Relaxed surfaces of Y6MnBi2 (P-62m)

Miller indices refer to the conventional cell with roughly a = 8.3 Å, c = 4.4 Å. A slab's termination, or an adsorbate's site, needn't be the most stable one. Unless it was free, the lattice is the bulk crystal's, which may come from another functional.

A (0001) slab (4 Bi, 2 Mn and 12 Y atoms, net moment 3.2 μB), relaxed in r2SCAN with the first 9 atoms held:
18
Lattice="8.2777 0 0 -4.1389 7.1687 0 0 0 21.9513" pbc="T T F"
Y 6.209 0 6.447
Y 1.034 1.791 6.447
Y -3.105 5.377 6.447
Bi 4.139 2.39 6.473
Bi 0 4.779 6.473
Mn 0 0 8.617
Y 3.328 0 8.617
Y -1.664 2.883 8.617
Y 2.475 4.286 8.617
Y 6.33 0 10.88
Y 0.974 1.687 10.88
Bi 4.139 2.39 10.864
Bi 0 4.779 10.864
Y -3.165 5.482 10.88
Y 3.38 0 13.023
Y -1.69 2.927 13.023
Y 2.449 4.242 13.023
Mn 0 0 13.169

A (0001) slab (4 Bi, 2 Mn and 12 Y atoms, net moment 3.2 μB), relaxed in r2SCAN with the first 9 atoms held:
18
Lattice="8.2777 0 0 -4.1389 7.1687 0 0 0 21.9513" pbc="T T F"
Mn 0 0 6.337
Y 3.369 0 6.461
Y -1.685 2.918 6.461
Y 2.454 4.251 6.461
Y 6.305 0 8.617
Y 0.986 1.708 8.617
Bi 4.139 2.39 8.617
Bi 0 4.779 8.617
Y -3.153 5.461 8.617
Y 3.322 0 10.837
Y -1.661 2.877 10.837
Y 2.478 4.292 10.837
Mn 0 0 10.954
Bi 4.139 2.39 12.987
Bi 0 4.779 12.987
Y 6.199 0 13.058
Y 1.039 1.8 13.058
Y -3.1 5.369 13.058

A (0001) slab with CH3 added as an adsorbate (4 Bi, 1 C, 3 H, 2 Mn and 12 Y atoms, net moment 2.3 μB), relaxed in r2SCAN with the first 9 atoms held:
22
Lattice="8.2777 0 0 -4.1389 7.1687 0 0 0 21.9513" pbc="T T F"
Mn 0 0 6.337
Y 3.369 0 6.461
Y -1.685 2.918 6.461
Y 2.454 4.251 6.461
Y 6.305 0 8.617
Y 0.986 1.708 8.617
Bi 4.139 2.39 8.617
Bi 0 4.779 8.617
Y -3.153 5.461 8.617
Mn 0 0 10.904
Y 3.321 0 10.862
Y -1.661 2.877 10.862
Y 2.479 4.292 10.862
Bi 4.139 2.389 13.019
Bi 0 4.779 13.017
Y 6.297 0 13.082
Y 0.991 1.715 13.082
Y -3.149 5.454 13.083
C -0.001 0.003 14.914
H 0.995 0.002 15.391
H -0.5 0.873 15.378
H 3.633 6.312 15.389
